Relaxed structures from a DFT study of the etch step *Ga + *OH + HCl(g) → *Ga-Cl + H2O(g) (HCl turning OH into H2O) on hydroxylated β-Ga2O3(010), with 5.8 terminal OH and 5.8 bridging OH per nm²

They can include metastable forms, forms that only their symmetry keeps from distorting, and reference structures, such as a clean host or a free molecule. Many lattices were held, and may come from another functional. Learned potentials proposed many of the starting structures, and made any amorphous part.

A slab (1 Cl, 48 Ga, 31 H and 87 O atoms), relaxed in r2SCAN+rVV10 with the first 64 atoms held:
167
Lattice="11.595 0 0 -2.9132 11.8541 0 0 0 27.5" pbc="T T F"
H 0.086 2.013 6
H 5.876 2.017 6.003
H 3.481 5.823 6.08
H 9.279 5.826 6.08
H 0.776 6.104 6.14
H 6.575 6.106 6.142
H 3.143 9.469 6.338
H 8.938 9.467 6.337
O 2.661 6.245 6.365
O 8.458 6.245 6.366
O -0.102 5.953 6.536
O 5.697 5.956 6.537
O 2.764 10.25 6.752
O 8.56 10.249 6.751
O -0.211 1.915 6.909
O 5.583 1.913 6.912
H -0.789 7.461 7.334
H 5.008 7.463 7.335
H 4.661 0.448 7.402
H 10.461 0.448 7.402
H -1.98 11.414 7.382
H 3.818 11.414 7.382
H 4.384 3.201 7.571
H 10.173 3.206 7.567
Ga 0.117 4.928 8.009
Ga 5.914 4.929 8.009
Ga 2.827 6.977 7.999
Ga 8.624 6.977 8
O 1.466 0.061 8.066
O 7.263 0.061 8.067
O -1.32 7.886 8.054
O 4.477 7.888 8.054
O 1.3 11.826 8.139
O 7.098 11.827 8.137
O 1.547 3.789 8.156
O 7.344 3.789 8.156
O 4.306 3.982 8.152
O 10.102 3.982 8.155
O 1.374 8.075 8.207
O 7.172 8.075 8.207
Ga 1.709 9.922 8.244
Ga 7.506 9.922 8.243
Ga 1.116 1.959 8.26
Ga 6.912 1.959 8.261
Ga 2.921 4.041 9.534
Ga 8.717 4.042 9.535
Ga 4.236 1.048 9.645
Ga 10.034 1.049 9.644
O 2.686 2.036 9.598
O 8.483 2.036 9.598
O 0.06 5.902 9.586
O 5.857 5.903 9.587
O 2.857 5.961 9.554
O 8.654 5.961 9.555
Ga -0.029 7.827 9.558
Ga 5.768 7.827 9.558
O 0.17 9.835 9.603
O 5.967 9.835 9.604
Ga -1.381 10.825 9.586
Ga 4.416 10.825 9.586
O 2.834 9.941 9.747
O 8.632 9.941 9.747
O 0.026 1.931 9.768
O 5.823 1.93 9.769
O -1.291 7.893 11.046
O 1.548 3.851 11.142
O 7.342 3.853 11.136
O 4.151 3.976 11.065
O 9.947 3.972 11.055
Ga -0.034 4.836 11.075
Ga 5.761 4.848 11.089
Ga 2.899 6.997 11.082
Ga 8.7 7.005 11.078
O 4.508 7.88 11.051
O 1.329 8.011 11.143
O 7.125 8.008 11.146
O 4.277 0.048 11.196
O 10.073 0.048 11.194
Ga 1.33 1.874 11.225
Ga 7.121 1.875 11.222
Ga 1.552 9.99 11.219
Ga 7.35 9.989 11.222
O -1.402 11.815 11.163
O 4.395 11.818 11.16
Ga 2.99 4.039 12.593
Ga 8.778 4.05 12.574
O 0.048 5.903 12.581
O 5.839 5.889 12.616
O 2.821 5.958 12.61
O 8.615 5.967 12.604
Ga -0.124 7.822 12.579
Ga 5.678 7.813 12.583
Ga 4.35 1.059 12.747
Ga 10.153 1.065 12.741
O 2.772 2.06 12.666
O 8.568 2.058 12.666
O 0.099 9.806 12.66
O 5.902 9.797 12.657
Ga -1.477 10.811 12.722
Ga 4.327 10.801 12.71
O 0.172 1.935 12.754
O 5.957 1.949 12.753
O 2.711 9.93 12.755
O 8.508 9.93 12.76
O 10.09 3.996 14.017
O -1.416 7.857 14.035
O 4.389 7.873 14.035
O 4.274 3.988 14.077
Ga 0.077 4.897 14.107
Ga 5.867 4.865 14.147
Ga 2.806 6.974 14.148
Ga 7.222 1.893 14.238
O 1.634 3.91 14.204
O 7.448 3.916 14.174
Ga 8.596 6.959 14.158
O 1.239 7.949 14.171
O 7.04 7.953 14.193
Ga 1.447 9.964 14.249
O 4.285 0.042 14.282
O 10.073 0.041 14.271
Ga 1.414 1.886 14.269
Ga 7.252 9.968 14.257
O -1.436 11.82 14.277
O 4.381 11.824 14.252
Ga 9.006 3.999 15.538
O 2.795 2.139 15.621
Ga 3.149 3.999 15.583
O 0.109 5.954 15.637
Ga -0.299 7.852 15.553
Ga 5.5 7.873 15.555
O 0.054 9.698 15.616
O 5.847 9.723 15.622
O 0.033 1.965 15.676
O 5.877 2.006 15.685
O 8.567 2.164 15.664
O 2.862 5.914 15.682
O 8.654 5.892 15.703
O 5.907 5.959 15.655
Ga 10.011 1.031 15.845
O 2.747 9.877 15.76
O 8.542 9.905 15.779
Ga -1.394 10.812 15.841
Ga 4.383 10.817 15.813
Ga 4.25 1.053 15.857
H -0.034 2.752 16.251
H -0.345 5.462 16.365
H 3.366 6.412 16.392
H 9.189 6.409 16.385
H 6.405 1.903 16.494
H 5.511 5.551 16.451
H 2.201 10.302 16.469
H 8.002 10.323 16.495
O 10.344 4.04 16.885
O -1.378 7.515 17.036
O 4.446 7.538 17.044
O 1.572 11.836 17.304
O 7.294 11.842 17.312
H -1.777 8.293 17.438
O 4.451 11.735 17.374
H 4.075 8.311 17.48
O -1.19 11.553 17.471
Cl 4.211 4.035 17.556
H 0.697 11.71 17.72
H 6.425 11.711 17.727
H 0.933 0.174 17.758
H 10.054 4.022 17.802
H 3.565 11.784 17.767

A slab (1 Cl, 48 Ga, 31 H and 87 O atoms), relaxed in r2SCAN+rVV10 with the first 64 atoms held:
167
Lattice="11.595 0 0 -2.9132 11.8541 0 0 0 27.5" pbc="T T F"
H 0.086 2.013 6
H 5.876 2.017 6.003
H 3.481 5.823 6.08
H 9.279 5.826 6.08
H 0.776 6.104 6.14
H 6.575 6.106 6.142
H 3.143 9.469 6.338
H 8.938 9.467 6.337
O 2.661 6.245 6.365
O 8.458 6.245 6.366
O -0.102 5.953 6.536
O 5.697 5.956 6.537
O 2.764 10.25 6.752
O 8.56 10.249 6.751
O -0.211 1.915 6.909
O 5.583 1.913 6.912
H -0.789 7.461 7.334
H 5.008 7.463 7.335
H 4.661 0.448 7.402
H 10.461 0.448 7.402
H -1.98 11.414 7.382
H 3.818 11.414 7.382
H 4.384 3.201 7.571
H 10.173 3.206 7.567
Ga 0.117 4.928 8.009
Ga 5.914 4.929 8.009
Ga 2.827 6.977 7.999
Ga 8.624 6.977 8
O 1.466 0.061 8.066
O 7.263 0.061 8.067
O -1.32 7.886 8.054
O 4.477 7.888 8.054
O 1.3 11.826 8.139
O 7.098 11.827 8.137
O 1.547 3.789 8.156
O 7.344 3.789 8.156
O 4.306 3.982 8.152
O 10.102 3.982 8.155
O 1.374 8.075 8.207
O 7.172 8.075 8.207
Ga 1.709 9.922 8.244
Ga 7.506 9.922 8.243
Ga 1.116 1.959 8.26
Ga 6.912 1.959 8.261
Ga 2.921 4.041 9.534
Ga 8.717 4.042 9.535
Ga 4.236 1.048 9.645
Ga 10.034 1.049 9.644
O 2.686 2.036 9.598
O 8.483 2.036 9.598
O 0.06 5.902 9.586
O 5.857 5.903 9.587
O 2.857 5.961 9.554
O 8.654 5.961 9.555
Ga -0.029 7.827 9.558
Ga 5.768 7.827 9.558
O 0.17 9.835 9.603
O 5.967 9.835 9.604
Ga -1.381 10.825 9.586
Ga 4.416 10.825 9.586
O 2.834 9.941 9.747
O 8.632 9.941 9.747
O 0.026 1.931 9.768
O 5.823 1.93 9.769
O -1.295 7.892 11.046
O 4.502 7.888 11.045
O 1.544 3.847 11.142
O 7.343 3.849 11.134
O 4.149 3.969 11.055
O 9.949 3.969 11.053
Ga -0.037 4.838 11.076
Ga 5.761 4.836 11.073
Ga 2.896 7.001 11.082
Ga 8.694 7.006 11.078
O 1.325 8.015 11.147
O 7.124 8.016 11.145
O 4.274 0.048 11.196
O 10.075 0.048 11.194
Ga 1.326 1.869 11.229
Ga 7.126 1.87 11.225
Ga 1.554 9.991 11.22
Ga 7.351 9.992 11.225
O -1.402 11.812 11.17
O 4.396 11.814 11.165
Ga 2.983 4.04 12.577
Ga 8.781 4.043 12.574
O 0.047 5.905 12.582
O 5.847 5.902 12.577
O 2.807 5.959 12.607
O 8.618 5.961 12.6
Ga -0.132 7.823 12.58
Ga 5.668 7.821 12.578
Ga 4.354 1.065 12.744
Ga 10.151 1.061 12.745
O 2.771 2.056 12.68
O 8.57 2.057 12.67
O 0.095 9.805 12.67
O 5.893 9.799 12.661
Ga -1.478 10.818 12.737
Ga 4.322 10.813 12.727
O 0.175 1.923 12.761
O 5.969 1.933 12.752
O 2.71 9.932 12.757
O 8.507 9.935 12.769
O 4.288 4.003 14.021
O 10.096 4 14.014
O 4.381 7.842 14.035
O -1.422 7.859 14.039
Ga 0.084 4.896 14.108
Ga 5.88 4.888 14.099
O 1.642 3.909 14.198
O 7.448 3.918 14.17
Ga 8.595 6.95 14.155
Ga 2.793 6.957 14.159
O 1.23 7.943 14.183
O 7.041 7.94 14.182
Ga 1.443 9.957 14.247
O 4.27 0.034 14.275
O 10.061 0.031 14.267
Ga 1.406 1.899 14.286
Ga 7.219 1.902 14.267
Ga 7.241 9.958 14.261
O -1.434 11.825 14.308
O 4.355 11.829 14.285
Ga 3.213 3.998 15.547
Ga 9.021 3.995 15.539
O 5.824 2.014 15.637
O 5.908 5.937 15.635
O 0.105 5.95 15.643
Ga -0.308 7.846 15.557
Ga 5.498 7.836 15.552
O 0.039 9.702 15.631
O 5.833 9.682 15.598
O 0.008 1.964 15.663
O 2.783 2.158 15.676
O 8.573 2.172 15.662
O 2.854 5.894 15.709
O 8.656 5.885 15.702
O 2.744 9.849 15.738
Ga 4.239 1.041 15.835
O 8.515 9.919 15.809
Ga 4.389 10.789 15.829
Ga 9.996 1.012 15.852
Ga -1.422 10.797 15.852
H -0.037 2.728 16.27
H 5.785 2.771 16.251
H -0.353 5.45 16.366
H 5.446 5.447 16.36
H 3.392 6.409 16.388
H 9.191 6.404 16.383
H 2.225 10.27 16.464
H 7.959 10.374 16.507
O 4.537 4.049 16.907
O 10.354 4.05 16.894
O -1.391 7.516 17.039
O 4.438 7.503 17.049
O 4.593 0.01 17.289
O 7.176 11.766 17.273
H -1.829 8.291 17.407
H 4.063 8.288 17.462
O 4.488 11.485 17.487
H 6.277 11.654 17.641
H 6.544 0.002 17.748
H 10.053 4.016 17.806
H 4.23 4.061 17.818
Cl -1.341 11.652 17.846
H 0.868 11.686 17.79

A slab (1 Cl, 48 Ga, 31 H and 87 O atoms), relaxed in r2SCAN+rVV10 with the first 64 atoms held:
167
Lattice="11.595 0 0 -2.9132 11.8541 0 0 0 27.5" pbc="T T F"
H 0.086 2.013 6
H 5.876 2.017 6.003
H 3.481 5.823 6.08
H 9.279 5.826 6.08
H 0.776 6.104 6.14
H 6.575 6.106 6.142
H 3.143 9.469 6.338
H 8.938 9.467 6.337
O 2.661 6.245 6.365
O 8.458 6.245 6.366
O -0.102 5.953 6.536
O 5.697 5.956 6.537
O 2.764 10.25 6.752
O 8.56 10.249 6.751
O -0.211 1.915 6.909
O 5.583 1.913 6.912
H -0.789 7.461 7.334
H 5.008 7.463 7.335
H 4.661 0.448 7.402
H 10.461 0.448 7.402
H -1.98 11.414 7.382
H 3.818 11.414 7.382
H 4.384 3.201 7.571
H 10.173 3.206 7.567
Ga 0.117 4.928 8.009
Ga 5.914 4.929 8.009
Ga 2.827 6.977 7.999
Ga 8.624 6.977 8
O 1.466 0.061 8.066
O 7.263 0.061 8.067
O -1.32 7.886 8.054
O 4.477 7.888 8.054
O 1.3 11.826 8.139
O 7.098 11.827 8.137
O 1.547 3.789 8.156
O 7.344 3.789 8.156
O 4.306 3.982 8.152
O 10.102 3.982 8.155
O 1.374 8.075 8.207
O 7.172 8.075 8.207
Ga 1.709 9.922 8.244
Ga 7.506 9.922 8.243
Ga 1.116 1.959 8.26
Ga 6.912 1.959 8.261
Ga 2.921 4.041 9.534
Ga 8.717 4.042 9.535
Ga 4.236 1.048 9.645
Ga 10.034 1.049 9.644
O 2.686 2.036 9.598
O 8.483 2.036 9.598
O 0.06 5.902 9.586
O 5.857 5.903 9.587
O 2.857 5.961 9.554
O 8.654 5.961 9.555
Ga -0.029 7.827 9.558
Ga 5.768 7.827 9.558
O 0.17 9.835 9.603
O 5.967 9.835 9.604
Ga -1.381 10.825 9.586
Ga 4.416 10.825 9.586
O 2.834 9.941 9.747
O 8.632 9.941 9.747
O 0.026 1.931 9.768
O 5.823 1.93 9.769
O -1.286 7.891 11.049
O 1.547 3.855 11.141
O 7.342 3.853 11.141
O 4.149 3.979 11.071
O 9.948 3.977 11.06
Ga -0.033 4.845 11.089
Ga 5.76 4.848 11.091
Ga 2.904 6.996 11.082
Ga 8.702 7.011 11.069
O 4.509 7.883 11.05
O 1.333 8.008 11.146
O 7.124 8.008 11.141
O 4.279 0.046 11.196
O 10.071 0.047 11.192
Ga 1.331 1.881 11.219
Ga 7.116 1.879 11.227
Ga 1.556 9.987 11.223
Ga 7.342 9.987 11.216
O -1.403 11.82 11.155
O 4.39 11.822 11.159
Ga 2.991 4.046 12.607
Ga 8.781 4.053 12.582
O 0.046 5.897 12.608
O 5.833 5.888 12.615
O 2.816 5.961 12.609
O 8.61 5.969 12.592
Ga -0.11 7.814 12.581
Ga 5.679 7.813 12.584
O 5.895 9.806 12.65
Ga 4.35 1.055 12.75
Ga 10.146 1.066 12.733
O 2.773 2.062 12.651
O 8.566 2.066 12.67
O 0.107 9.799 12.66
O 8.506 9.925 12.748
Ga -1.474 10.793 12.696
Ga 4.321 10.807 12.71
O 0.159 1.948 12.751
O 5.956 1.95 12.763
O 2.711 9.926 12.764
O 10.075 4.011 14.038
O -1.413 7.87 14.024
O 4.382 7.862 14.028
O 4.264 4.001 14.108
Ga 8.593 6.995 14.115
Ga 1.421 1.886 14.227
O 1.631 3.913 14.198
O 7.434 3.92 14.205
Ga 0.073 4.894 14.153
Ga 5.847 4.882 14.163
Ga 2.797 6.963 14.156
O 1.234 7.951 14.195
O 7.041 7.986 14.164
Ga 7.24 9.966 14.242
O -1.424 11.81 14.236
O 4.301 0.036 14.285
O 10.09 0.04 14.264
Ga 7.227 1.903 14.25
Ga 1.445 9.962 14.26
O 4.39 11.832 14.251
O 2.797 2.109 15.559
O 8.619 2.154 15.648
Ga 3.123 3.992 15.624
Ga 8.99 4.008 15.566
Ga -0.325 7.845 15.564
Ga 5.45 7.879 15.566
O 0.04 9.7 15.641
O 5.838 9.725 15.618
O 5.901 2.002 15.715
O 2.879 5.911 15.682
O 8.55 5.945 15.688
O 0.065 5.951 15.689
O 5.946 5.988 15.672
Ga 10.065 1.039 15.831
O 0.11 1.971 15.755
O 2.741 9.901 15.789
O 8.535 9.904 15.792
Ga -1.404 10.823 15.803
Ga 4.384 10.835 15.816
Ga 4.264 1.069 15.851
H 6.881 5.932 15.978
H -0.449 5.46 16.399
H 3.399 6.407 16.392
H 9.117 6.466 16.369
H 0.686 1.62 16.47
H 6.43 1.837 16.515
H 2.187 10.343 16.483
H 7.98 10.352 16.481
O 10.059 4.341 17.039
O -1.519 7.567 16.976
O 4.357 7.587 17.027
H -2.044 8.348 17.182
O 1.535 0.013 17.298
H 3.844 8.36 17.285
O 1.535 11.829 17.294
O 7.301 11.837 17.306
O 4.463 11.8 17.352
H 10.452 3.567 17.452
Cl 3.926 3.897 17.668
H 6.42 11.726 17.706
H 0.679 11.762 17.747
H -2.188 11.74 17.814
H 3.611 11.779 17.812
